Relaxed point defects in Bi2Mg4O9 (P-3c1)

Each is one defect in a periodic cell, named by the atoms that it adds and removes. Nearby atoms may have rearranged, and its site needn't be the most stable one. Unless it was free, the lattice is the bulk crystal's, which may come from another functional.

O in place of one Bi atom (Bi15Mg32O73, charge +2, atomic moments summing to 4.2 μB), loosely relaxed in r2SCAN:
120
Lattice="10.5745 0 0 5.2873 9.1578 0 0 0 14.2291" pbc="T T T"
Mg 5.287 3.049 0.23
Mg 10.583 3.059 0.218
Mg 7.932 7.622 0.218
Mg 13.211 7.625 0.217
O 3.355 0.126 1.238
O 8.667 0.107 1.202
O 6.341 1.548 1.183
O 1.067 1.6 1.186
O 8.789 2.833 1.229
O 3.47 2.889 1.187
O 6.058 4.71 1.173
O 11.317 4.718 1.201
O 3.718 6.175 1.225
O 9.007 6.154 1.187
O 6.13 7.45 1.185
O 11.407 7.44 1.206
Bi 0.011 0.009 1.952
Bi 7.947 4.588 2.004
Bi 13.204 4.586 2.014
Bi 10.575 9.137 2.022
Mg 7.837 1.528 2.631
Mg 2.695 1.616 2.635
Mg 5.332 6.039 2.624
Mg 10.566 6.105 2.669
O 9.754 1.54 3.333
O 7.012 9.128 3.348
O 14.986 7.719 3.383
O 7.15 5.958 3.543
O 6.897 0.002 3.605
O 4.529 1.368 3.557
O 7.135 3.232 3.553
O 12.42 3.207 3.598
O 4.21 4.575 3.562
O 9.498 4.597 3.564
O 12.415 5.931 3.574
O 9.81 7.797 3.584
Mg 10.532 3.089 4.447
Mg 13.225 7.596 4.418
Mg 5.29 3.056 4.459
Mg 7.923 7.666 4.456
Bi 5.3 0.012 5.137
Bi 2.655 4.588 5.131
Bi 7.901 4.621 5.112
O 9.162 0.268 5.805
O 10.513 0.278 5.768
O 11.137 1.519 5.907
O 6.145 1.724 5.934
O 3.686 2.986 5.931
O 8.986 3.074 5.941
O 6.009 4.438 5.924
O 11.335 4.375 5.947
O 8.766 6.312 5.92
O 14.043 6.349 5.914
O 6.486 7.37 5.881
O 11.747 7.646 5.944
O 8.675 9.04 5.915
Mg 2.678 1.494 6.923
Mg 7.923 1.658 6.947
Mg 5.266 6.103 6.889
Mg 10.586 6.105 6.879
Mg 5.277 3.064 7.368
Mg 10.522 3.122 7.434
Mg 7.952 7.62 7.38
Mg 13.177 7.549 7.466
O 1.88 0.129 8.269
O 7.223 0.147 8.259
O 4.229 1.57 8.307
O 9.506 1.603 8.314
O 1.791 2.834 8.272
O 7.083 2.893 8.333
O 4.506 4.727 8.287
O 9.794 4.758 8.318
O 12.13 6.093 8.303
O 6.847 6.156 8.321
O 4.455 7.484 8.253
O 9.783 7.47 8.276
Bi 5.317 0.008 9.113
Bi 10.573 0.012 9.116
Bi 2.632 4.533 9.131
Bi 7.91 4.603 9.151
Mg 2.648 1.497 9.793
Mg 7.942 1.54 9.807
Mg 5.27 6.107 9.785
Mg 10.569 6.105 9.788
O 0.787 1.363 10.667
O 6.085 1.364 10.671
O 3.427 3.192 10.673
O 8.713 3.226 10.687
O 6.34 4.585 10.695
O 11.634 4.564 10.671
O 8.719 5.95 10.69
O 13.992 5.932 10.663
O 6.071 7.796 10.66
O 11.377 7.794 10.656
O 9.013 9.145 10.663
O 14.286 9.154 10.664
Mg 5.285 3.049 11.573
Mg 10.566 3.048 11.571
Mg 7.931 7.634 11.563
Mg 13.221 7.623 11.564
Bi 7.926 4.583 12.238
Bi 13.213 4.576 12.222
Bi 5.288 9.151 12.224
Bi 10.575 9.151 12.216
O 12.145 3.011 13.039
O 7.104 6.295 13.044
O 14.795 7.583 13.041
O 7.179 9.021 13.044
O 12.467 9.007 13.035
O 4.458 1.694 13.059
O 9.746 1.694 13.052
O 6.872 3.004 13.067
O 4.528 4.439 13.055
O 9.814 4.434 13.069
O 12.392 6.28 13.056
O 9.512 7.594 13.06
Mg 2.632 1.535 13.967
Mg 7.928 1.5 13.967
Mg 5.295 6.107 13.968
Mg 10.574 6.105 13.988

O in place of one Bi atom (Bi15Mg32O73, charge -2, atomic moments summing to 0.8 μB), loosely relaxed in r2SCAN:
120
Lattice="10.5745 0 0 5.2873 9.1578 0 0 0 14.2291" pbc="T T T"
Mg 5.288 3.06 0.223
Mg 10.574 3.001 0.266
Mg 7.88 7.667 0.266
Mg 13.268 7.666 0.269
O 3.479 0.159 1.073
O 8.733 0.157 1.145
O 1.058 1.533 1.138
O 8.709 2.946 1.094
O 3.678 6.077 1.089
O 6.079 7.485 1.134
O 6.348 1.576 1.158
O 3.475 2.886 1.159
O 6.042 4.716 1.165
O 11.298 4.707 1.19
O 8.999 6.184 1.186
O 11.424 7.44 1.183
Bi 7.931 4.613 1.998
Bi 13.196 4.571 1.997
Bi 10.589 9.154 1.993
Bi 0.012 0.002 2.277
Mg 2.648 1.522 2.58
Mg 7.949 1.529 2.588
Mg 5.284 6.116 2.583
Mg 10.574 6.117 2.678
O 1.744 0.044 3.407
O 9.68 1.471 3.433
O 4.489 7.642 3.439
O 4.527 1.372 3.529
O 7.134 3.236 3.543
O 4.211 4.557 3.535
O 12.166 9.152 3.54
O 1.848 3.196 3.567
O 9.517 4.577 3.565
O 12.43 5.943 3.562
O 7.142 5.968 3.571
O 9.777 7.798 3.555
Mg 10.535 2.865 4.413
Mg 5.28 3.051 4.436
Mg 13.436 7.715 4.438
Mg 7.8 7.799 4.451
Bi 7.942 4.594 5.09
Bi 13.204 4.58 5.09
Bi 10.606 9.144 5.081
O 6.11 1.727 5.917
O 3.692 3.006 5.932
O 9.013 3.024 5.947
O 11.32 4.326 5.931
O 6.042 4.491 5.926
O 8.682 6.328 5.948
O 11.622 7.552 5.933
O 0.857 1.271 6.033
O 14.04 6.262 5.955
O 8.767 9.021 5.984
O 13.732 9.002 5.958
O 6.319 7.947 6.077
O 0.22 0.02 6.339
Mg 2.714 1.486 6.924
Mg 7.944 1.54 6.852
Mg 10.55 6.085 6.86
Mg 5.274 6.178 6.869
Mg 5.294 3.075 7.324
Mg 10.552 3.056 7.386
Mg 13.193 7.622 7.351
Mg 7.979 7.667 7.4
O 7.169 0.146 8.321
O 4.247 1.608 8.333
O 9.498 1.599 8.321
O 1.809 2.855 8.287
O 7.098 2.888 8.295
O 4.546 4.725 8.3
O 9.811 4.731 8.293
O 12.136 6.126 8.288
O 6.857 6.184 8.288
O 4.431 7.436 8.326
O 9.765 7.446 8.331
O 1.997 0.132 8.417
Bi 0.031 0.005 9.054
Bi 5.285 0.013 9.138
Bi 2.646 4.568 9.102
Bi 7.912 4.603 9.11
Mg 2.642 1.53 9.816
Mg 7.94 1.53 9.773
Mg 5.272 6.125 9.779
Mg 10.575 6.111 9.778
O 9.011 0.003 10.643
O 3.723 0.009 10.69
O 6.085 1.37 10.681
O 11.351 1.376 10.659
O 3.43 3.222 10.667
O 8.715 3.233 10.655
O 6.348 4.594 10.66
O 11.642 4.58 10.655
O 13.991 5.948 10.656
O 8.712 5.953 10.66
O 6.072 7.802 10.657
O 11.362 7.798 10.677
Mg 5.289 3.058 11.555
Mg 10.577 3.061 11.563
Mg 7.923 7.636 11.566
Mg 13.217 7.649 11.559
Bi 10.57 0.008 12.228
Bi 7.938 4.577 12.233
Bi 13.221 4.6 12.234
Bi 5.278 0.006 12.254
O 4.443 1.738 13.011
O 9.73 1.738 12.986
O 6.859 2.995 13.008
O 12.152 3.023 13.024
O 4.56 4.456 13.003
O 9.839 4.456 13.021
O 7.106 6.289 13.026
O 12.376 6.305 13.023
O 9.503 7.575 13.029
O 14.782 7.572 12.984
O 7.198 9.03 12.986
O 12.47 9.026 13.033
Mg 2.612 1.531 13.992
Mg 7.951 1.513 14.001
Mg 5.295 6.141 13.993
Mg 10.575 6.111 14.008

Mg in place of one O atom (Bi16Mg33O71, charge +2), loosely relaxed in r2SCAN:
120
Lattice="10.5745 0 0 5.2873 9.1578 0 0 0 14.2291" pbc="T T T"
Mg 5.288 2.997 0.201
Mg 7.914 7.593 0.232
Mg 13.208 7.629 0.234
O 8.619 0.102 1.197
O 3.348 0.156 1.201
O 6.357 1.575 1.189
O 3.339 2.755 1.198
O 8.933 2.906 1.207
O 11.276 4.478 1.205
O 5.952 4.626 1.202
O 3.695 6.134 1.171
O 9.005 6.094 1.18
O 6.143 7.291 1.181
O 11.369 7.387 1.18
Bi 5.393 9.154 1.746
Bi 2.678 4.558 1.966
Bi 7.834 4.593 1.976
Bi 10.583 9.141 1.981
Mg 10.473 3.128 2.475
Mg 7.969 1.421 2.693
Mg 10.543 6.146 2.694
Mg 5.269 6.157 2.66
Mg 2.778 1.482 2.854
O 15.099 7.912 3.434
O 12.274 3.144 3.469
O 7.197 3.198 3.533
O 4.198 4.528 3.525
O 12.433 5.889 3.513
O 9.778 7.807 3.541
O 12.151 9.107 3.537
O 1.638 0.026 3.595
O 4.59 1.361 3.564
O 9.845 1.588 3.589
O 9.573 4.527 3.554
O 7.156 5.922 3.551
Mg 5.327 3.033 4.449
Mg 13.267 7.637 4.4
Mg 7.944 7.643 4.462
Mg 10.581 3.024 4.892
Bi 0.04 0.01 5.022
Bi 2.669 4.595 5.112
Bi 7.928 4.579 5.126
Bi 10.616 9.134 5.125
O 6.147 1.705 5.909
O 3.691 2.973 5.865
O 6.022 4.428 5.886
O 8.795 6.273 5.894
O 14.092 6.305 5.851
O 11.679 7.542 5.887
O 6.364 7.586 5.887
O 8.723 9.011 5.93
O 14.006 9.035 5.858
O 11.398 4.435 6.02
O 11.388 1.649 6.058
O 8.979 3.073 6.067
Mg 5.309 6.116 6.846
Mg 2.657 1.497 6.899
Mg 7.95 1.507 6.882
Mg 10.6 6.105 6.896
Mg 5.296 3.034 7.335
Mg 7.943 7.621 7.332
Mg 13.244 7.627 7.312
Mg 10.594 3.03 7.532
O 1.932 0.106 8.316
O 7.191 0.116 8.265
O 4.236 1.564 8.29
O 9.502 1.551 8.34
O 1.847 2.847 8.339
O 7.092 2.847 8.291
O 4.546 4.708 8.254
O 9.851 4.72 8.331
O 6.87 6.135 8.256
O 12.184 6.154 8.288
O 4.469 7.424 8.277
O 9.758 7.434 8.281
Bi 2.671 4.584 9.093
Bi 7.924 4.564 9.064
Bi 5.31 9.122 9.076
Bi 10.588 9.139 9.079
Mg 2.668 1.509 9.773
Mg 7.932 1.495 9.76
Mg 5.297 6.091 9.752
Mg 10.571 6.096 9.769
O 0.798 1.33 10.649
O 6.089 1.337 10.647
O 8.701 3.199 10.63
O 6.339 4.552 10.637
O 11.667 4.57 10.643
O 8.687 5.937 10.622
O 3.444 3.203 10.67
O 3.452 5.922 10.672
O 6.089 7.773 10.663
O 11.373 7.765 10.651
O 9.012 9.143 10.668
O 14.295 9.122 10.651
Mg 10.573 3.038 11.369
Mg 5.3 3.024 11.535
Mg 7.939 7.616 11.547
Mg 13.227 7.599 11.552
Bi 2.652 4.551 12.206
Bi 7.903 4.58 12.158
Bi 5.27 9.129 12.185
Bi 10.602 9.121 12.182
O 9.845 4.543 12.867
O 4.534 1.689 13.008
O 9.731 1.684 13.019
O 12.162 2.936 13.016
O 7.107 6.265 13.024
O 9.481 7.613 13.044
O 14.797 7.572 13.043
O 12.467 8.977 13.027
O 6.922 3.009 13.071
O 4.522 4.395 13.066
O 12.389 6.229 13.069
O 7.109 9.039 13.131
Mg 2.779 1.496 13.851
Mg 10.543 6.135 13.942
Mg 7.935 1.456 14.002
Mg 10.477 3.191 14.05
Mg 5.294 6.076 13.972

Mg in place of one O atom (Bi16Mg33O71, charge +4), loosely relaxed in r2SCAN:
120
Lattice="10.5745 0 0 5.2873 9.1578 0 0 0 14.2291" pbc="T T T"
Mg 5.3 3.019 0.194
Mg 7.933 7.642 0.217
Mg 13.194 7.599 0.175
O 8.686 0.137 1.177
O 3.352 0.181 1.218
O 6.406 1.559 1.177
O 3.35 2.776 1.196
O 8.937 2.925 1.177
O 11.275 4.509 1.183
O 5.975 4.674 1.205
O 9.009 6.132 1.187
O 3.713 6.167 1.212
O 6.16 7.293 1.243
O 11.394 7.397 1.173
Bi 2.666 4.57 1.953
Bi 7.869 4.613 1.969
Bi 5.221 8.913 2.036
Bi 10.588 9.136 1.973
Mg 10.48 3.162 2.423
Mg 7.897 1.482 2.67
Mg 5.273 5.993 2.729
Mg 10.558 6.146 2.688
Mg 2.804 1.506 2.838
O 9.888 1.461 3.381
O 12.244 3.112 3.431
O 1.553 0.005 3.495
O 7.198 3.209 3.518
O 4.175 4.473 3.533
O 9.583 4.5 3.544
O 12.431 5.861 3.531
O 9.79 7.803 3.534
O 12.171 9.104 3.519
O 4.604 1.354 3.556
O 7.167 5.908 3.557
O 4.5 7.747 3.583
Mg 7.976 7.594 4.446
Mg 13.198 7.602 4.449
Mg 5.331 3.016 4.463
Mg 10.631 3.037 4.846
Bi 2.683 4.584 5.146
Bi 7.941 4.551 5.139
Bi 10.607 9.131 5.126
Bi 5.323 9.101 5.19
O 6.145 1.695 5.904
O 3.697 2.954 5.863
O 6.028 4.415 5.879
O 8.805 6.256 5.885
O 14.089 6.3 5.88
O 6.402 7.525 5.876
O 11.674 7.546 5.895
O 8.677 9.01 5.867
O 13.972 9.04 5.855
O 11.418 1.643 5.998
O 9.008 2.997 5.982
O 11.402 4.419 6.017
Mg 2.676 1.493 6.913
Mg 7.936 1.512 6.904
Mg 5.307 6.077 6.881
Mg 10.603 6.097 6.902
Mg 5.298 3.026 7.352
Mg 7.959 7.612 7.352
Mg 13.232 7.615 7.363
Mg 10.59 3.036 7.53
O 1.916 0.104 8.292
O 7.196 0.12 8.275
O 9.518 1.541 8.32
O 4.239 1.551 8.279
O 1.847 2.841 8.322
O 7.104 2.855 8.274
O 4.548 4.7 8.259
O 9.833 4.718 8.305
O 6.869 6.14 8.26
O 12.177 6.144 8.29
O 4.486 7.444 8.265
O 9.768 7.446 8.269
Bi 2.67 4.577 9.094
Bi 7.92 4.566 9.069
Bi 5.315 9.13 9.108
Bi 10.594 9.144 9.09
Mg 2.673 1.514 9.769
Mg 7.937 1.507 9.761
Mg 5.295 6.102 9.762
Mg 10.576 6.097 9.763
O 6.093 1.35 10.648
O 8.692 3.213 10.628
O 6.336 4.572 10.641
O 11.664 4.574 10.629
O 8.692 5.949 10.608
O 3.72 -0.001 10.675
O 0.812 1.333 10.665
O 3.445 3.207 10.663
O 3.45 5.935 10.662
O 6.095 7.789 10.697
O 11.371 7.773 10.657
O 14.298 9.139 10.663
Mg 10.568 3.049 11.343
Mg 5.299 3.042 11.529
Mg 7.962 7.609 11.507
Mg 13.231 7.609 11.534
Bi 7.896 4.614 12.148
Bi 2.65 4.568 12.179
Bi 10.608 9.145 12.174
Bi 15.837 9.151 12.209
O 9.835 4.593 12.849
O 4.551 1.708 13.017
O 9.724 1.721 13.01
O 12.162 2.967 13.011
O 7.105 6.309 13.034
O 9.465 7.658 13.043
O 12.478 8.997 13.037
O 6.911 3.055 13.072
O 4.505 4.409 13.074
O 12.386 6.242 13.056
O 14.798 7.59 13.069
O 7.004 9.119 13.316
Mg 2.79 1.549 13.837
Mg 7.931 1.518 13.927
Mg 5.279 6.077 13.935
Mg 10.537 6.172 13.916
Mg 10.473 3.241 14.007

Mg in place of one O atom (Bi16Mg33O71, charge -2), loosely relaxed in r2SCAN:
120
Lattice="10.5745 0 0 5.2873 9.1578 0 0 0 14.2291" pbc="T T T"
Mg 5.316 3.02 0.168
Mg 7.982 7.566 0.2
Mg 13.224 7.674 0.22
O 11.664 1.934 0.978
O 8.565 0.173 1.12
O 11.117 4.616 1.118
O 9.017 6.131 1.148
O 3.864 6.364 1.134
O 3.373 0.025 1.232
O 6.368 1.592 1.157
O 3.652 2.694 1.181
O 8.866 2.903 1.194
O 6.016 4.602 1.186
O 6.335 7.199 1.176
O 11.387 7.445 1.165
Bi 5.36 9.044 1.717
Bi 2.765 4.623 1.77
Bi 5.313 0.021 1.983
Bi 7.894 4.621 1.966
Mg 10.658 3.052 2.353
Mg 7.998 1.468 2.636
Mg 5.29 6.137 2.639
Mg 10.614 6.11 2.627
Mg 2.689 1.573 2.704
O 6.887 0.004 3.548
O 7.181 3.214 3.532
O 9.589 4.492 3.506
O 9.816 7.791 3.546
O 15.077 7.82 3.53
O 1.664 0.046 3.594
O 4.533 1.364 3.558
O 9.842 1.585 3.569
O 12.265 3.152 3.596
O 4.249 4.578 3.566
O 7.187 5.938 3.556
O 12.404 5.977 3.586
Mg 5.294 3.068 4.424
Mg 13.25 7.624 4.437
Mg 7.954 7.664 4.432
Mg 10.584 3.028 4.83
Bi 0.036 0.017 4.974
Bi 13.205 4.597 5.006
Bi 5.311 0 5.101
Bi 7.938 4.572 5.097
O 6.135 1.724 5.898
O 3.684 3.012 5.874
O 6.046 4.443 5.913
O 8.794 6.278 5.89
O 14.037 6.276 5.911
O 6.352 7.603 5.898
O 11.654 7.602 5.944
O 8.712 9.013 5.931
O 14.017 9.041 5.89
O 8.98 3.055 6.042
O 11.373 4.435 6.015
O 11.354 1.642 6.058
Mg 2.641 1.529 6.842
Mg 7.94 1.508 6.849
Mg 5.268 6.118 6.826
Mg 10.607 6.1 6.867
Mg 5.253 3.06 7.298
Mg 7.928 7.627 7.287
Mg 13.232 7.605 7.307
Mg 10.599 3.055 7.463
O 4.235 1.542 8.231
O 6.839 6.175 8.247
O 1.928 0.112 8.293
O 7.198 0.122 8.263
O 9.496 1.588 8.337
O 1.836 2.841 8.301
O 7.061 2.848 8.253
O 4.529 4.72 8.285
O 9.799 4.721 8.287
O 12.171 6.148 8.303
O 4.443 7.424 8.292
O 9.737 7.424 8.267
Bi 7.875 4.58 9.02
Bi 5.301 9.136 9.039
Bi 10.579 9.134 9.054
Bi 2.644 4.559 9.155
Mg 2.682 1.515 9.719
Mg 7.9 1.485 9.729
Mg 10.574 6.087 9.734
Mg 5.239 6.095 9.77
O 0.826 1.379 10.627
O 6.059 1.362 10.61
O 3.444 3.153 10.601
O 8.623 3.196 10.56
O 11.586 4.545 10.562
O 6.334 4.579 10.611
O 8.696 5.929 10.594
O 6.1 7.796 10.624
O 11.374 7.782 10.622
O 9.007 9.131 10.621
O 14.31 9.135 10.619
O 3.418 5.865 10.745
Mg 10.451 3.066 11.2
Mg 5.246 3.076 11.515
Mg 7.955 7.621 11.518
Mg 13.23 7.568 11.577
Bi 7.913 4.575 12.141
Bi 0.031 0.016 12.157
Bi 10.595 9.15 12.169
Bi 2.605 4.484 12.375
O 9.891 4.467 12.825
O 9.792 1.794 12.858
O 4.443 1.688 12.983
O 6.936 2.978 13.006
O 4.643 4.458 13.011
O 7.143 6.285 12.965
O 9.519 7.581 12.993
O 14.861 7.643 13.031
O 7.193 9.063 13.045
O 12.491 9.059 12.955
O 12.42 6.357 13.061
Mg 7.944 1.492 13.979
Mg 5.345 6.099 13.993
Mg 10.608 6.107 13.96
Mg 2.774 1.406 14.159
Mg 10.445 3.123 14.152

Mg in place of one O atom (Bi16Mg33O71, charge +3, atomic moments summing to 0.9 μB), loosely relaxed in r2SCAN:
120
Lattice="10.5745 0 0 5.2873 9.1578 0 0 0 14.2291" pbc="T T T"
Mg 5.292 3.004 0.199
Mg 7.93 7.608 0.223
Mg 13.199 7.609 0.204
O 8.619 0.123 1.204
O 3.339 0.168 1.209
O 6.379 1.567 1.189
O 3.346 2.764 1.193
O 8.94 2.913 1.199
O 11.277 4.493 1.195
O 5.962 4.641 1.209
O 3.705 6.148 1.19
O 9.012 6.108 1.185
O 6.172 7.265 1.217
O 11.382 7.395 1.179
Bi 5.317 9.024 1.902
Bi 2.673 4.559 1.954
Bi 7.85 4.601 1.974
Bi 10.58 9.14 1.976
Mg 10.474 3.153 2.457
Mg 7.93 1.461 2.697
Mg 5.269 6.071 2.696
Mg 10.551 6.149 2.693
Mg 2.795 1.502 2.849
O 12.262 3.132 3.449
O 1.605 0.024 3.546
O 9.865 1.539 3.511
O 7.197 3.208 3.531
O 4.185 4.501 3.529
O 12.433 5.876 3.516
O 9.78 7.808 3.536
O 15.089 7.835 3.491
O 12.157 9.106 3.527
O 4.598 1.359 3.559
O 9.575 4.522 3.553
O 7.161 5.917 3.556
Mg 13.231 7.62 4.419
Mg 5.328 3.027 4.457
Mg 7.956 7.624 4.452
Mg 10.598 3.027 4.868
Bi 2.672 4.591 5.129
Bi 7.93 4.569 5.137
Bi 10.612 9.135 5.127
Bi 5.321 9.151 5.082
O 6.145 1.701 5.905
O 3.691 2.966 5.862
O 6.022 4.424 5.882
O 8.796 6.27 5.889
O 14.091 6.306 5.856
O 11.675 7.543 5.887
O 6.373 7.569 5.873
O 8.698 9.014 5.896
O 13.989 9.037 5.851
O 11.399 1.647 6.031
O 8.99 3.04 6.03
O 11.395 4.429 6.014
Mg 2.664 1.497 6.905
Mg 7.942 1.509 6.892
Mg 5.307 6.102 6.858
Mg 10.599 6.102 6.897
Mg 5.296 3.032 7.342
Mg 7.947 7.62 7.338
Mg 13.237 7.621 7.331
Mg 10.591 3.033 7.529
O 1.924 0.107 8.305
O 7.194 0.118 8.267
O 9.508 1.546 8.33
O 4.236 1.559 8.282
O 1.846 2.845 8.331
O 7.097 2.851 8.283
O 4.546 4.707 8.253
O 9.843 4.72 8.318
O 6.868 6.14 8.253
O 12.179 6.15 8.286
O 4.474 7.434 8.269
O 9.761 7.441 8.272
Bi 2.671 4.581 9.088
Bi 7.92 4.568 9.061
Bi 5.312 9.125 9.093
Bi 10.59 9.142 9.08
Mg 2.671 1.511 9.77
Mg 7.935 1.5 9.76
Mg 5.296 6.095 9.753
Mg 10.571 6.098 9.766
O 6.091 1.341 10.647
O 8.698 3.207 10.629
O 6.339 4.56 10.638
O 11.669 4.574 10.637
O 8.686 5.945 10.616
O 0.804 1.334 10.656
O 3.445 3.206 10.668
O 3.451 5.925 10.67
O 6.089 7.777 10.675
O 11.374 7.769 10.652
O 9.014 9.149 10.672
O 14.295 9.129 10.659
Mg 10.572 3.045 11.355
Mg 5.303 3.03 11.534
Mg 7.944 7.622 11.541
Mg 13.23 7.602 11.546
Bi 2.653 4.555 12.202
Bi 7.901 4.595 12.158
Bi 10.61 9.13 12.182
Bi 15.846 9.138 12.189
O 9.843 4.565 12.858
O 4.547 1.694 13.012
O 9.737 1.689 13.035
O 12.163 2.945 13.016
O 7.107 6.281 13.031
O 9.483 7.63 13.047
O 12.477 8.984 13.032
O 6.919 3.03 13.072
O 4.517 4.399 13.07
O 12.391 6.233 13.066
O 14.805 7.588 13.071
O 7.087 9.057 13.179
Mg 2.789 1.513 13.836
Mg 10.545 6.15 13.931
Mg 7.931 1.487 13.969
Mg 10.474 3.217 14.032
Mg 5.29 6.07 13.958

Mg in place of one O atom (Bi16Mg33O71, charge -1, atomic moments summing to 0.9 μB), loosely relaxed in r2SCAN:
120
Lattice="10.5745 0 0 5.2873 9.1578 0 0 0 14.2291" pbc="T T T"
Mg 5.316 3.037 0.159
Mg 7.984 7.568 0.207
Mg 13.214 7.675 0.204
O 11.66 1.919 0.999
O 8.563 0.171 1.127
O 11.191 4.611 1.128
O 9.039 6.118 1.146
O 3.386 0.058 1.227
O 6.359 1.601 1.163
O 3.602 2.758 1.171
O 8.885 2.914 1.192
O 6.006 4.615 1.195
O 3.828 6.315 1.15
O 6.31 7.208 1.173
O 11.393 7.44 1.171
Bi 5.357 9.062 1.728
Bi 2.75 4.625 1.821
Bi 5.324 0.016 1.987
Bi 7.891 4.62 1.964
Mg 10.645 3.046 2.358
Mg 7.991 1.477 2.644
Mg 10.602 6.12 2.639
Mg 2.685 1.554 2.708
Mg 5.301 6.13 2.654
O 6.887 0.003 3.546
O 4.531 1.365 3.546
O 7.182 3.216 3.53
O 9.599 4.487 3.499
O 4.231 4.566 3.542
O 12.427 5.952 3.546
O 9.815 7.793 3.542
O 15.078 7.818 3.525
O 1.644 0.038 3.577
O 9.849 1.575 3.558
O 12.285 3.175 3.559
O 7.19 5.935 3.555
Mg 5.297 3.059 4.423
Mg 13.249 7.626 4.429
Mg 7.952 7.661 4.431
Mg 10.581 3.03 4.823
Bi 0.031 0.014 4.981
Bi 13.211 4.593 5.035
Bi 5.31 -0.001 5.101
Bi 7.936 4.571 5.098
O 6.134 1.723 5.894
O 3.689 3.003 5.865
O 6.039 4.442 5.902
O 8.795 6.276 5.885
O 14.045 6.282 5.894
O 6.355 7.597 5.891
O 11.658 7.587 5.921
O 8.703 9.012 5.916
O 14.011 9.039 5.884
O 11.363 1.65 6.041
O 8.981 3.051 6.032
O 11.369 4.437 6.001
Mg 2.641 1.524 6.848
Mg 5.272 6.116 6.834
Mg 7.938 1.509 6.854
Mg 10.604 6.102 6.871
Mg 5.257 3.059 7.307
Mg 7.929 7.625 7.293
Mg 13.228 7.606 7.311
Mg 10.597 3.051 7.468
O 4.234 1.539 8.229
O 6.841 6.172 8.247
O 1.922 0.11 8.291
O 7.193 0.123 8.261
O 9.498 1.581 8.337
O 1.837 2.842 8.293
O 7.066 2.851 8.253
O 4.525 4.722 8.278
O 9.797 4.72 8.284
O 12.172 6.144 8.294
O 4.444 7.426 8.29
O 9.741 7.43 8.262
Bi 7.877 4.582 9.03
Bi 5.3 9.134 9.052
Bi 10.578 9.136 9.064
Bi 2.642 4.556 9.158
Mg 2.681 1.516 9.72
Mg 7.9 1.487 9.733
Mg 10.578 6.089 9.733
Mg 5.238 6.092 9.773
O 0.826 1.371 10.634
O 6.06 1.367 10.618
O 3.444 3.153 10.601
O 8.626 3.197 10.568
O 11.585 4.544 10.559
O 6.339 4.584 10.617
O 8.702 5.931 10.601
O 6.097 7.792 10.635
O 11.372 7.784 10.627
O 9.007 9.135 10.627
O 14.309 9.134 10.629
O 3.415 5.863 10.743
Mg 10.456 3.062 11.196
Mg 5.246 3.083 11.513
Mg 7.958 7.623 11.522
Mg 13.225 7.565 11.573
Bi 7.922 4.579 12.144
Bi 0.027 0.006 12.163
Bi 5.307 0.001 12.172
Bi 2.602 4.484 12.363
O 9.901 4.467 12.839
O 9.796 1.784 12.866
O 4.442 1.698 12.998
O 6.942 2.99 13.018
O 4.638 4.46 13.009
O 7.153 6.283 12.979
O 9.519 7.594 13.005
O 14.854 7.632 13.039
O 7.188 9.061 13.05
O 12.487 9.062 12.966
O 12.422 6.355 13.062
Mg 10.613 6.121 13.943
Mg 7.944 1.498 13.976
Mg 5.343 6.09 13.976
Mg 2.766 1.405 14.137
Mg 10.452 3.113 14.146
